Relaxed structures from a DFT study of Li on Ge's site in GeSi3 (P-4m2)

They can include metastable forms and reference structures, such as a clean host or a free molecule. Learned potentials proposed many of the starting structures, and made any amorphous part.

A periodic cell (Ge23LiSi72, charge +1, atomic moments summing to 0.9 μB), relaxed in r2SCAN:
96
Lattice="7.7711 0 -10.9852 3.8855 11.6566 -5.4926 7.7711 3.8855 10.9852" pbc="T T T"
Si 9.749 7.781 -12.418
Si 13.604 11.646 -12.391
Si 9.723 11.651 -12.38
Ge 7.794 7.777 -11.014
Ge 11.67 7.777 -10.995
Ge 7.77 11.648 -10.982
Ge 11.666 11.649 -10.986
Si 7.788 5.823 -9.596
Si 11.669 5.83 -9.59
Si 7.798 9.702 -9.599
Si 11.673 9.712 -9.582
Si 15.532 13.578 -9.608
Si 7.787 2.094 -9.419
Si 9.726 5.822 -8.251
Si 5.848 9.676 -8.258
Si 9.763 1.95 -8.202
Si 5.837 5.81 -8.248
Si 9.726 9.706 -8.244
Si 13.615 9.705 -8.239
Si 13.608 13.587 -8.239
Si 5.824 3.887 -6.87
Si 9.734 3.903 -6.875
Si 5.853 7.745 -6.902
Si 9.717 7.766 -6.904
Si 13.61 7.768 -6.893
Si 5.937 11.579 -6.919
Si 9.748 11.647 -6.895
Si 13.614 11.649 -6.896
Ge 3.873 3.883 -5.465
Ge 7.778 3.875 -5.49
Ge 11.676 3.887 -5.48
Ge 3.902 7.782 -5.517
Ge 7.786 7.764 -5.493
Ge 11.661 7.774 -5.508
Ge 7.813 11.645 -5.476
Ge 11.682 11.653 -5.487
Ge 15.552 11.65 -5.491
Si 3.887 1.918 -4.067
Si 7.777 1.935 -4.088
Si 3.895 5.833 -4.088
Si 7.784 5.824 -4.092
Si 11.65 5.842 -4.098
Si 3.927 9.707 -4.121
Si 7.804 9.703 -4.083
Si 11.673 9.709 -4.094
Si 15.547 9.708 -4.089
Si 11.666 13.603 -4.092
Si 15.545 13.592 -4.089
Si 1.952 5.831 -2.758
Si 5.837 5.83 -2.756
Si 13.597 5.835 -2.76
Si 5.84 9.727 -2.775
Si 17.512 13.637 -2.791
Si 5.833 1.935 -2.738
Si 9.721 5.824 -2.744
Si 9.739 9.705 -2.743
Si 13.608 9.705 -2.746
Si 9.73 13.595 -2.744
Si 13.604 13.594 -2.745
Si 13.39 3.843 -1.547
Si 1.962 3.875 -1.406
Si 5.824 3.886 -1.406
Si 9.692 3.88 -1.41
Si 5.835 7.773 -1.415
Si 9.722 7.768 -1.401
Si 13.594 7.765 -1.4
Si 9.727 11.652 -1.405
Si 13.607 11.653 -1.406
Li 15.43 4.225 -0.175
Ge 3.893 3.882 0.001
Ge 7.759 3.885 -0.003
Ge 11.617 3.88 0.017
Ge 7.778 7.773 -0.01
Ge 11.658 7.772 0.003
Ge 15.55 7.768 -0.028
Ge 7.777 11.636 -0.02
Ge 11.668 11.65 -0.001
Si 3.906 1.942 1.405
Si 7.771 5.831 1.397
Si 11.656 5.836 1.403
Si 7.782 9.711 1.399
Si 11.66 9.714 1.407
Si 11.67 13.598 1.395
Si 5.837 5.829 2.744
Si 9.715 5.823 2.744
Si 9.72 9.7 2.749
Si 9.709 13.544 2.704
Si 13.568 5.832 2.783
Si 5.835 3.886 4.087
Si 9.719 3.884 4.087
Si 9.72 7.762 4.096
Si 9.717 11.641 4.093
Ge 7.777 3.878 5.487
Ge 7.779 7.762 5.498
Si 7.773 5.814 6.897
Si 9.691 5.798 8.268

A periodic cell (Ge23LiSi72, atomic moments summing to 0.5 μB), relaxed in r2SCAN:
96
Lattice="7.7711 0 -10.9852 3.8855 11.6566 -5.4926 7.7711 3.8855 10.9852" pbc="T T T"
Si 9.721 7.759 -12.391
Si 9.712 11.648 -12.373
Si 13.598 11.645 -12.382
Ge 11.66 7.769 -10.989
Ge 7.769 11.649 -10.976
Ge 11.657 11.652 -10.978
Si 7.774 5.821 -9.585
Si 11.657 5.828 -9.584
Si 7.789 9.692 -9.604
Si 11.661 9.711 -9.578
Si 15.548 13.593 -9.583
Si 7.749 2.102 -9.419
Si 9.739 1.944 -8.206
Si 5.831 5.824 -8.242
Si 9.714 5.82 -8.243
Si 9.714 9.707 -8.241
Si 13.605 9.709 -8.239
Si 13.609 13.594 -8.236
Si 5.896 11.623 -7.003
Si 5.819 3.903 -6.87
Si 9.729 3.898 -6.871
Si 5.831 7.768 -6.893
Si 9.711 7.767 -6.895
Si 13.6 7.769 -6.898
Si 9.717 11.65 -6.889
Si 13.607 11.654 -6.892
Ge 3.879 3.904 -5.481
Ge 7.775 3.881 -5.488
Ge 11.675 3.887 -5.478
Ge 3.889 7.793 -5.486
Ge 7.772 7.766 -5.491
Ge 11.657 7.77 -5.498
Ge 7.755 11.647 -5.501
Ge 11.663 11.651 -5.495
Ge 15.552 11.653 -5.494
Si 3.895 1.949 -4.097
Si 7.774 1.942 -4.081
Si 3.887 5.841 -4.083
Si 7.774 5.828 -4.084
Si 11.66 5.837 -4.085
Si 7.767 9.713 -4.088
Si 11.659 9.713 -4.091
Si 15.544 9.713 -4.09
Si 11.659 13.597 -4.091
Si 15.546 13.604 -4.094
Si 3.879 9.7 -4.049
Si 1.947 5.822 -2.751
Si 9.714 9.706 -2.752
Si 9.713 13.59 -2.755
Si 13.604 13.595 -2.754
Si 5.827 1.934 -2.742
Si 5.829 5.823 -2.745
Si 9.72 5.82 -2.743
Si 13.606 5.802 -2.744
Si 5.825 9.704 -2.744
Si 13.601 9.705 -2.749
Si 17.481 13.597 -2.744
Si 1.952 3.869 -1.407
Si 5.833 3.881 -1.398
Si 9.727 3.882 -1.396
Si 13.639 3.867 -1.413
Si 5.839 7.762 -1.392
Si 9.718 7.768 -1.402
Si 13.595 7.758 -1.412
Si 9.713 11.651 -1.408
Si 13.6 11.653 -1.409
Li 0.122 0.159 0.034
Ge 3.888 3.882 -0.001
Ge 7.778 3.882 0.001
Ge 11.697 3.879 -0.015
Ge 7.783 7.763 0.006
Ge 11.66 7.768 -0.001
Ge 15.541 7.765 -0.023
Ge 7.772 11.647 -0.003
Ge 11.656 11.648 -0.009
Ge 15.55 11.642 -0.019
Si 3.882 1.938 1.397
Si 7.773 5.824 1.41
Si 11.653 5.823 1.396
Si 7.779 9.711 1.406
Si 11.659 9.714 1.404
Si 11.658 13.593 1.393
Si 5.828 5.822 2.743
Si 9.719 5.821 2.746
Si 9.719 13.595 2.74
Si 13.618 13.566 2.706
Si 13.553 5.838 2.793
Si 9.719 9.711 2.75
Si 5.831 3.88 4.086
Si 9.72 3.881 4.09
Si 9.716 7.769 4.092
Si 9.724 11.659 4.093
Ge 7.776 3.879 5.487
Ge 7.771 7.768 5.488
Si 7.769 5.828 6.889
Si 9.719 5.824 8.214

A periodic cell (Ge23LiSi72, charge -1), relaxed in r2SCAN:
96
Lattice="7.7711 0 -10.9852 3.8855 11.6566 -5.4926 7.7711 3.8855 10.9852" pbc="T T T"
Si 9.758 9.703 -13.735
Si 9.721 7.75 -12.397
Si 9.711 11.648 -12.387
Si 13.605 11.637 -12.387
Ge 11.66 7.751 -10.983
Ge 7.773 11.639 -10.982
Ge 11.659 11.645 -10.985
Si 7.761 5.792 -9.601
Si 11.649 5.802 -9.586
Si 7.779 9.675 -9.617
Si 11.661 9.7 -9.583
Si 15.559 13.592 -9.591
Si 7.703 1.887 -9.54
Si 9.674 1.914 -8.255
Si 9.704 9.703 -8.256
Si 5.815 1.961 -8.201
Si 5.83 5.811 -8.24
Si 9.7 5.801 -8.249
Si 13.609 9.711 -8.245
Si 13.615 13.599 -8.241
Si 5.807 3.89 -6.872
Si 9.71 3.854 -6.904
Si 5.824 7.76 -6.908
Si 9.693 7.76 -6.925
Si 13.603 7.763 -6.909
Si 5.758 11.568 -6.933
Si 9.689 11.634 -6.892
Si 13.61 11.653 -6.9
Ge 3.881 3.883 -5.472
Ge 7.769 3.869 -5.494
Ge 11.654 3.881 -5.501
Ge 3.904 7.806 -5.47
Ge 7.765 7.759 -5.498
Ge 11.636 7.782 -5.537
Ge 7.706 11.627 -5.524
Ge 11.655 11.65 -5.508
Ge 15.561 11.658 -5.5
Li 19.326 15.471 -5.465
Si 3.868 1.93 -4.085
Si 7.772 1.928 -4.083
Si 3.885 5.837 -4.083
Si 7.772 5.814 -4.092
Si 11.632 5.852 -4.14
Si 7.773 9.701 -4.091
Si 11.661 9.705 -4.107
Si 15.552 9.706 -4.104
Si 11.664 13.588 -4.102
Si 15.588 13.608 -4.109
Si 3.979 9.704 -4.002
Si 9.719 5.821 -2.753
Si 13.566 5.861 -2.82
Si 9.721 9.703 -2.759
Si 13.606 9.71 -2.763
Si 9.704 13.584 -2.769
Si 13.626 13.604 -2.77
Si 5.818 1.921 -2.745
Si 1.944 5.803 -2.744
Si 5.832 5.815 -2.741
Si 5.872 9.654 -2.688
Si 13.621 3.968 -1.503
Si 1.927 3.841 -1.407
Si 5.822 3.865 -1.405
Si 9.732 3.883 -1.399
Si 5.864 7.728 -1.357
Si 9.724 7.762 -1.406
Si 13.607 7.767 -1.422
Si 9.718 11.645 -1.418
Si 13.613 11.654 -1.429
Ge 3.873 3.859 -0.005
Ge 7.773 3.879 -0.008
Ge 11.718 3.894 -0.034
Ge 7.803 7.748 0.031
Ge 15.53 7.699 0.014
Ge 11.67 7.761 -0.008
Ge 15.554 11.619 -0.022
Ge 7.777 11.651 -0.007
Ge 11.667 11.65 -0.022
Si 3.856 1.907 1.391
Si 7.785 5.804 1.418
Si 11.669 5.818 1.401
Si 7.789 9.712 1.405
Si 11.665 9.709 1.389
Si 11.665 13.584 1.384
Si 5.826 5.815 2.739
Si 9.729 5.823 2.746
Si 9.73 13.637 2.74
Si 13.627 13.569 2.704
Si 9.733 9.737 2.75
Si 5.824 3.868 4.076
Si 9.726 3.879 4.081
Si 9.73 7.778 4.079
Si 9.741 11.691 4.091
Ge 7.774 3.873 5.476
Ge 7.782 7.765 5.475
Si 7.773 5.822 6.874
Si 9.697 5.765 8.252

A periodic cell (Ge23LiSi72, atomic moments summing to 0.4 μB), relaxed in r2SCAN:
96
Lattice="7.7711 0 -10.9852 3.8855 11.6566 -5.4926 7.7711 3.8855 10.9852" pbc="T T T"
Si 9.715 9.719 -13.706
Si 9.721 7.754 -12.38
Si 13.614 11.65 -12.364
Si 9.702 11.657 -12.355
Ge 7.778 3.792 -10.966
Ge 7.779 7.729 -10.995
Ge 11.661 7.77 -10.978
Ge 7.765 11.653 -10.966
Ge 11.662 11.656 -10.974
Si 7.776 5.789 -9.575
Si 11.662 5.818 -9.583
Si 7.779 9.686 -9.597
Si 11.66 9.713 -9.574
Si 15.542 13.586 -9.598
Si 7.763 1.947 -9.402
Si 5.802 1.962 -8.174
Si 9.74 1.951 -8.189
Si 5.83 5.826 -8.234
Si 9.72 5.816 -8.236
Si 9.708 9.715 -8.241
Si 13.608 9.714 -8.239
Si 13.616 13.597 -8.232
Si 5.786 11.618 -6.969
Si 5.826 3.914 -6.86
Si 9.734 3.896 -6.861
Si 5.831 7.784 -6.897
Si 9.706 7.771 -6.906
Si 13.608 7.768 -6.902
Si 9.699 11.652 -6.885
Si 13.608 11.652 -6.892
Ge 3.891 3.923 -5.478
Ge 7.78 3.884 -5.476
Ge 11.679 3.891 -5.477
Ge 7.772 7.769 -5.492
Ge 11.654 7.778 -5.517
Ge 3.894 7.865 -5.48
Ge 7.711 11.647 -5.527
Ge 11.657 11.653 -5.495
Ge 15.553 11.656 -5.49
Si 7.778 1.939 -4.074
Si 3.894 1.966 -4.093
Si 7.78 5.83 -4.081
Si 11.659 5.848 -4.106
Si 3.89 5.88 -4.074
Si 7.766 9.719 -4.099
Si 11.662 9.704 -4.095
Si 15.551 9.704 -4.097
Si 11.661 13.594 -4.092
Si 15.56 13.598 -4.09
Si 3.899 9.779 -3.998
Si 1.957 1.917 -2.763
Si 13.605 5.847 -2.787
Si 9.713 9.708 -2.759
Si 13.611 9.697 -2.751
Si 9.709 13.589 -2.757
Si 13.611 13.596 -2.753
Si 5.828 1.941 -2.739
Si 1.943 5.821 -2.741
Si 5.838 5.842 -2.737
Si 9.729 5.829 -2.743
Si 5.844 9.714 -2.723
Si 13.538 3.877 -1.541
Si 1.945 3.855 -1.405
Si 5.829 3.886 -1.401
Si 9.731 3.885 -1.398
Si 5.846 7.768 -1.375
Si 9.725 7.771 -1.402
Si 13.613 7.753 -1.398
Si 9.716 11.645 -1.415
Si 13.612 11.642 -1.418
Li 15.505 4.017 -0.055
Ge 3.884 3.875 0.001
Ge 7.779 3.885 -0.001
Ge 11.699 3.883 -0.006
Ge 7.793 7.77 0.018
Ge 11.668 7.764 0.001
Ge 7.783 11.644 0.001
Ge 11.665 11.645 -0.022
Si 3.874 1.923 1.394
Si 7.784 5.82 1.409
Si 11.674 5.822 1.404
Si 7.789 9.714 1.416
Si 11.667 9.713 1.395
Si 11.671 13.58 1.378
Si 5.835 5.824 2.744
Si 9.73 5.824 2.747
Si 9.718 13.575 2.703
Si 13.621 13.582 2.706
Si 9.736 9.721 2.753
Si 5.833 3.876 4.081
Si 9.725 3.88 4.086
Si 9.733 7.775 4.086
Si 9.728 11.668 4.095
Ge 7.777 3.877 5.481
Ge 7.784 7.768 5.478
Si 7.788 5.827 6.876

A periodic cell (Ge23LiSi72, charge -2, atomic moments summing to 0.5 μB), relaxed in r2SCAN:
96
Lattice="7.7711 0 -10.9852 3.8855 11.6566 -5.4926 7.7711 3.8855 10.9852" pbc="T T T"
Si 9.731 9.708 -13.727
Si 9.709 7.758 -12.396
Si 13.6 11.646 -12.394
Si 9.705 11.657 -12.386
Ge 7.764 3.809 -10.955
Ge 7.783 7.745 -10.994
Ge 11.657 7.765 -10.99
Ge 7.774 11.655 -10.975
Ge 11.655 11.653 -10.987
Si 7.764 5.798 -9.598
Si 11.649 5.819 -9.583
Si 7.768 9.691 -9.604
Si 11.659 9.708 -9.581
Si 15.551 13.586 -9.592
Si 7.754 1.879 -9.516
Si 5.859 9.737 -8.252
Si 9.705 9.722 -8.251
Si 9.701 1.947 -8.226
Si 5.828 1.961 -8.215
Si 5.834 5.834 -8.235
Si 9.702 5.82 -8.241
Si 13.609 9.717 -8.237
Si 5.815 3.898 -6.889
Si 9.732 3.881 -6.884
Si 5.823 7.791 -6.908
Si 9.698 7.778 -6.917
Si 13.602 7.771 -6.895
Si 5.797 11.622 -6.889
Si 9.728 11.654 -6.883
Si 13.627 11.663 -6.895
Ge 3.894 3.904 -5.485
Ge 7.771 3.885 -5.497
Ge 11.662 3.897 -5.473
Ge 3.898 7.838 -5.471
Ge 7.764 7.776 -5.496
Ge 11.637 7.781 -5.518
Ge 7.757 11.649 -5.535
Ge 11.682 11.658 -5.499
Ge 15.571 11.665 -5.492
Si 7.772 1.94 -4.087
Si 3.876 1.957 -4.094
Si 7.77 5.828 -4.09
Si 3.88 5.856 -4.096
Si 11.655 5.859 -4.102
Si 7.77 9.724 -4.094
Si 11.662 9.711 -4.095
Si 15.547 9.713 -4.091
Si 11.66 13.598 -4.09
Si 15.561 13.62 -4.101
Si 3.912 9.763 -4.034
Si 13.569 5.806 -2.758
Si 9.714 9.714 -2.752
Si 13.615 13.605 -2.753
Si 1.958 1.888 -2.737
Si 5.823 1.937 -2.747
Si 9.721 1.952 -2.748
Si 1.946 5.811 -2.741
Si 5.823 5.832 -2.745
Si 9.714 5.826 -2.747
Si 5.833 9.693 -2.729
Si 13.603 9.702 -2.741
Si 1.922 3.847 -1.407
Si 5.804 3.881 -1.404
Si 9.699 3.888 -1.388
Si 13.63 3.91 -1.409
Si 13.611 7.747 -1.407
Si 5.851 7.763 -1.383
Si 9.722 7.77 -1.402
Si 9.715 11.655 -1.404
Si 13.605 11.655 -1.41
Ge 3.862 3.872 0.001
Ge 7.746 3.885 -0.004
Ge 11.674 3.893 -0.046
Li 15.527 3.907 -0.029
Ge 7.788 7.762 0.021
Ge 11.668 7.765 0.002
Ge 7.761 11.652 -0.01
Ge 11.661 11.667 0.002
Si 3.869 1.918 1.397
Si 7.778 5.816 1.417
Si 11.666 5.812 1.4
Si 7.784 9.717 1.407
Si 11.662 9.714 1.401
Si 11.658 13.602 1.42
Si 5.819 1.941 2.738
Si 5.825 5.825 2.748
Si 9.727 5.829 2.75
Si 9.695 13.649 2.747
Si 9.725 9.735 2.759
Si 5.828 3.88 4.094
Si 9.721 3.886 4.093
Si 9.722 7.779 4.091
Si 9.74 11.695 4.085
Ge 7.775 3.884 5.497
Ge 7.778 7.761 5.499
Si 7.77 5.819 6.913

A periodic cell (Ge11LiSi36, charge -1), relaxed in r2SCAN:
48
Lattice="-3.8855 -7.7711 -5.4926 3.8855 -7.7711 5.4926 -7.7711 3.8855 5.4926" pbc="T T T"
Si -1.928 -9.692 -2.72
Si -5.86 -5.787 -2.675
Si -1.945 -11.688 -1.419
Si -1.901 -7.752 -1.375
Si -5.829 -7.749 -1.355
Si -1.903 -3.809 -1.373
Si -5.816 -3.834 -1.345
Ge -0.007 -11.773 -0.009
Ge -3.87 -11.646 -0.003
Ge -7.772 -7.764 0.039
Ge -3.855 -7.742 0.006
Ge -7.775 -3.867 -0.007
Ge -3.851 -3.853 0.02
Si 0.016 -9.759 1.393
Si -3.875 -9.696 1.395
Si -7.764 -5.804 1.418
Si -3.875 -5.808 1.416
Si 0.015 -5.75 1.39
Si -7.767 -1.925 1.405
Si -3.871 -1.901 1.411
Si 0.036 -1.741 1.43
Si 0.008 -13.571 1.641
Si -5.794 -9.757 2.745
Si -1.929 -9.706 2.741
Si 1.922 -5.863 2.742
Si -1.925 -5.798 2.745
Si -1.913 -1.887 2.748
Si -5.825 -5.836 2.766
Si -9.656 -1.892 2.823
Si -5.823 -1.92 2.753
Si -5.813 -11.695 4.081
Si -5.823 -7.812 4.088
Si -1.933 -7.758 4.086
Si 1.999 -7.8 4.088
Si -5.811 -3.875 4.089
Si -1.926 -3.854 4.086
Si -5.808 0.037 4.087
Li -7.726 -11.326 5.366
Ge 0.04 -7.774 5.427
Ge -3.879 -7.761 5.483
Ge -7.74 -3.867 5.51
Ge -3.865 -3.873 5.494
Ge -7.738 0.165 5.506
Si -3.861 -5.829 6.894
Si 0.031 -5.849 6.857
Si -3.88 -1.946 6.921
Si -5.828 -5.804 8.207
Si -1.881 -5.808 8.205

A periodic cell (Ge23LiSi72, charge -1), relaxed in r2SCAN:
96
Lattice="7.7711 0 -10.9852 3.8855 11.6566 -5.4926 7.7711 3.8855 10.9852" pbc="T T T"
Si 9.755 9.772 -13.787
Si 9.742 7.791 -12.434
Si 9.703 11.668 -12.375
Si 13.603 11.659 -12.379
Ge 7.752 3.785 -10.957
Ge 7.801 7.747 -11.027
Ge 11.658 7.777 -10.994
Ge 11.652 11.654 -10.981
Si 7.771 5.782 -9.608
Si 11.647 5.829 -9.588
Si 7.789 9.684 -9.624
Si 11.662 9.715 -9.576
Si 15.538 13.59 -9.595
Si 7.736 1.869 -9.442
Si 9.707 9.713 -8.251
Si 5.797 1.978 -8.182
Si 9.703 1.958 -8.201
Si 5.83 5.82 -8.242
Si 9.701 5.819 -8.249
Si 13.608 9.707 -8.232
Si 13.599 13.597 -8.239
Si 5.797 3.904 -6.855
Si 9.722 3.897 -6.873
Si 5.828 7.76 -6.9
Si 9.698 7.775 -6.915
Si 13.599 7.764 -6.892
Si 5.935 11.519 -6.932
Si 9.746 11.65 -6.887
Si 13.62 11.657 -6.891
Ge 7.763 3.887 -5.486
Ge 11.655 3.896 -5.476
Ge 7.767 7.77 -5.496
Ge 11.635 7.776 -5.52
Ge 3.895 7.874 -5.48
Ge 7.807 11.639 -5.491
Ge 11.686 11.651 -5.488
Ge 15.565 11.662 -5.489
Ge 3.865 3.926 -5.45
Si 3.854 1.937 -4.06
Si 7.764 1.945 -4.082
Si 7.765 5.834 -4.084
Si 3.874 5.883 -4.081
Si 11.64 5.858 -4.104
Si 7.797 9.708 -4.077
Si 11.668 9.706 -4.091
Si 15.539 9.712 -4.089
Si 3.96 9.874 -4.127
Si 11.657 13.605 -4.091
Si 15.552 13.627 -4.106
Si 13.545 5.787 -2.754
Si 9.707 13.592 -2.753
Si 13.611 13.599 -2.754
Si 5.815 1.937 -2.739
Si 5.819 5.841 -2.745
Si 9.707 5.823 -2.749
Si 5.841 9.729 -2.749
Si 9.732 9.699 -2.74
Si 13.604 9.691 -2.737
Si 17.48 9.706 -2.744
Si 1.919 3.85 -1.384
Si 5.804 3.89 -1.402
Si 9.694 3.886 -1.395
Si 13.611 3.878 -1.408
Si 13.601 7.731 -1.405
Si 5.838 7.784 -1.399
Si 9.724 7.762 -1.395
Si 9.713 11.651 -1.405
Si 13.603 11.651 -1.411
Ge 3.868 3.874 0.002
Ge 7.75 3.886 -0.01
Ge 11.659 3.892 -0.048
Ge 7.782 7.776 0.005
Ge 11.664 7.759 0.007
Ge 7.765 11.649 -0.005
Ge 11.658 11.655 -0.003
Si 3.865 1.933 1.411
Si 7.769 5.831 1.403
Si 11.66 5.814 1.403
Si 7.782 9.72 1.413
Si 11.656 9.713 1.404
Si 11.641 13.598 1.406
Si 5.823 5.822 2.74
Si 9.719 5.829 2.744
Si 13.629 13.547 2.687
Si 9.679 13.629 2.735
Si 9.721 9.724 2.763
Si 5.821 3.883 4.092
Si 9.712 3.889 4.088
Si 9.713 7.775 4.101
Si 9.73 11.689 4.087
Ge 7.77 3.879 5.49
Ge 11.645 3.884 5.503
Ge 7.771 7.753 5.504
Si 7.742 5.811 6.919
Si 9.675 5.767 8.282
Li 7.84 4.186 10.774

A periodic cell (Ge11LiSi36, charge -1), relaxed in r2SCAN:
48
Lattice="-3.8855 -7.7711 -5.4926 3.8855 -7.7711 5.4926 -7.7711 3.8855 5.4926" pbc="T T T"
Si -1.947 -9.731 -2.711
Si -5.882 -5.824 -2.699
Si -1.922 -5.809 -2.696
Si -1.966 -11.72 -1.417
Si -5.864 -7.778 -1.369
Si -1.937 -7.776 -1.388
Si -5.84 -3.87 -1.362
Si -1.94 -3.841 -1.384
Ge -0.027 -11.8 -0.017
Ge -3.889 -7.771 -0.008
Ge -0.005 -7.782 0.005
Ge -7.811 -3.891 -0.035
Ge -3.882 -3.88 0.016
Ge -0.001 -3.764 -0.002
Si -0.009 -9.786 1.385
Si -3.901 -9.722 1.38
Si -7.803 -5.825 1.399
Si -3.906 -5.838 1.404
Si -0.013 -5.786 1.38
Si -7.796 -1.954 1.39
Si -3.899 -1.925 1.402
Si -0.001 -1.845 1.487
Si -0.022 -13.619 1.592
Si -5.82 -9.772 2.721
Si -1.957 -9.737 2.727
Si 1.914 -9.715 2.713
Si -5.862 -5.854 2.746
Si 1.893 -5.885 2.732
Si -1.955 -5.831 2.732
Si -5.854 -1.939 2.74
Si -1.958 -1.938 2.762
Si -5.857 -11.696 4.058
Si -5.854 -7.829 4.068
Si -1.962 -7.789 4.074
Si 1.977 -7.81 4.08
Si -5.845 -3.898 4.077
Si -1.964 -3.902 4.094
Si -5.838 0.02 4.074
Li -7.753 -11.527 5.409
Ge 0.012 -7.8 5.414
Ge -3.912 -7.792 5.467
Ge -3.907 -3.905 5.493
Ge -0.012 -3.907 5.484
Ge -3.919 -0.018 5.519
Si -3.899 -5.863 6.885
Si -0.005 -5.879 6.853
Si -3.911 -1.969 6.908
Si -1.92 -5.824 8.195

A periodic cell (Ge23LiSi72, charge -1), relaxed in r2SCAN:
96
Lattice="7.7711 0 -10.9852 3.8855 11.6566 -5.4926 7.7711 3.8855 10.9852" pbc="T T T"
Si 9.757 9.749 -13.76
Si 9.739 7.775 -12.417
Si 9.705 11.666 -12.376
Si 13.603 11.657 -12.377
Ge 7.798 7.741 -11.021
Ge 11.659 7.767 -10.984
Ge 11.652 11.653 -10.98
Si 7.766 5.782 -9.604
Si 11.645 5.821 -9.583
Si 7.793 9.679 -9.628
Si 11.663 9.713 -9.577
Si 15.549 13.598 -9.586
Si 7.708 1.872 -9.485
Si 9.705 9.712 -8.253
Si 9.679 1.942 -8.225
Si 5.797 1.979 -8.185
Si 5.829 5.821 -8.24
Si 9.698 5.811 -8.247
Si 13.608 9.712 -8.235
Si 5.891 11.536 -6.971
Si 5.798 3.903 -6.856
Si 9.711 3.879 -6.882
Si 5.826 7.762 -6.897
Si 9.695 7.773 -6.919
Si 13.597 7.767 -6.899
Si 9.717 11.646 -6.885
Si 13.614 11.661 -6.889
Ge 3.867 3.92 -5.455
Ge 7.761 3.885 -5.485
Ge 11.65 3.891 -5.486
Ge 7.766 7.769 -5.496
Ge 11.632 7.785 -5.53
Ge 3.901 7.852 -5.464
Ge 7.757 11.635 -5.496
Ge 11.669 11.652 -5.492
Ge 15.563 11.666 -5.49
Si 3.856 1.935 -4.068
Si 7.765 1.943 -4.079
Si 7.765 5.832 -4.084
Si 3.88 5.865 -4.074
Si 11.628 5.863 -4.124
Si 7.786 9.706 -4.074
Si 11.665 9.71 -4.093
Si 15.542 9.718 -4.091
Si 3.981 9.8 -4.052
Si 11.659 13.604 -4.094
Si 15.57 13.629 -4.105
Si 9.709 5.826 -2.75
Si 13.54 5.828 -2.792
Si 9.702 13.59 -2.761
Si 13.618 13.608 -2.761
Si 5.811 1.932 -2.738
Si 9.717 1.944 -2.745
Si 1.94 5.816 -2.743
Si 5.825 5.832 -2.738
Si 5.859 9.692 -2.702
Si 9.727 9.701 -2.745
Si 13.603 9.704 -2.743
Si 1.917 3.85 -1.387
Si 5.814 3.883 -1.399
Si 9.72 3.891 -1.394
Si 13.639 3.943 -1.447
Si 5.854 7.76 -1.368
Si 9.724 7.765 -1.395
Si 13.6 7.75 -1.411
Si 9.712 11.653 -1.409
Si 13.607 11.661 -1.415
Ge 3.871 3.871 -0.002
Ge 7.769 3.887 -0.01
Ge 11.699 3.899 -0.043
Ge 15.519 7.681 0.023
Ge 7.795 7.766 0.024
Ge 11.664 7.764 0.004
Ge 7.768 11.657 -0.002
Ge 11.659 11.657 -0.012
Ge 15.532 15.537 0.01
Si 3.853 1.929 1.404
Si 7.775 5.824 1.414
Si 11.659 5.821 1.406
Si 7.785 9.725 1.414
Si 11.658 9.719 1.402
Si 11.646 13.596 1.398
Si 5.823 5.819 2.741
Si 13.631 13.545 2.679
Si 9.701 13.645 2.745
Si 9.72 5.831 2.75
Si 9.725 9.739 2.761
Si 5.819 3.878 4.088
Si 9.715 3.891 4.09
Si 9.717 7.786 4.096
Si 9.737 11.701 4.098
Ge 7.768 3.88 5.486
Ge 7.771 7.767 5.491
Si 7.745 5.826 6.897
Si 9.674 5.78 8.261
Li 7.828 4.013 10.875

A periodic cell (Ge11LiSi36, charge +1, atomic moments summing to 0.8 μB), relaxed in r2SCAN:
48
Lattice="-3.8855 -7.7711 -5.4926 3.8855 -7.7711 5.4926 -7.7711 3.8855 5.4926" pbc="T T T"
Si -1.979 -5.821 -2.758
Si -1.977 -9.725 -2.737
Si -5.913 -5.823 -2.717
Si -1.971 -11.678 -1.398
Si -5.858 -7.772 -1.387
Si -1.961 -7.769 -1.408
Si -5.858 -3.861 -1.384
Si -1.983 -3.861 -1.39
Ge -3.898 -7.753 -0.018
Ge -0.011 -7.772 -0.005
Ge -7.822 -3.884 -0.002
Ge -3.913 -3.883 0.016
Ge -0.023 -3.905 -0.027
Li -10.884 -3.882 0.473
Si -3.879 -9.697 1.369
Si -7.819 -5.839 1.39
Si -3.904 -5.831 1.4
Si 0.01 -5.848 1.435
Si -7.814 -1.921 1.384
Si -3.921 -1.931 1.395
Si -0.1 -13.409 1.523
Si 0.022 -9.697 1.453
Si -0.084 -2.119 1.532
Si -5.841 -9.669 2.667
Si -1.953 -9.711 2.741
Si -5.861 -5.823 2.725
Si -1.953 -5.828 2.742
Si -5.869 -1.949 2.726
Si 1.974 -9.677 2.795
Si 1.955 -5.871 2.786
Si -2.022 -1.958 2.787
Si -5.716 -11.654 3.866
Si -5.835 -7.767 4.063
Si -1.914 -7.768 4.088
Si -5.859 -3.89 4.072
Si -1.983 -3.91 4.113
Si -5.859 -0.005 4.064
Si 2.182 -7.756 4.249
Ge 0.084 -7.791 5.447
Ge -7.781 -7.756 5.459
Ge -3.888 -7.773 5.456
Ge -3.931 -3.896 5.494
Ge -0.025 -3.889 5.491
Ge -3.932 -0.004 5.481
Si -0.022 -5.853 6.855
Si -3.926 -5.848 6.872
Si -3.926 -1.943 6.872
Si -1.968 -5.874 8.164
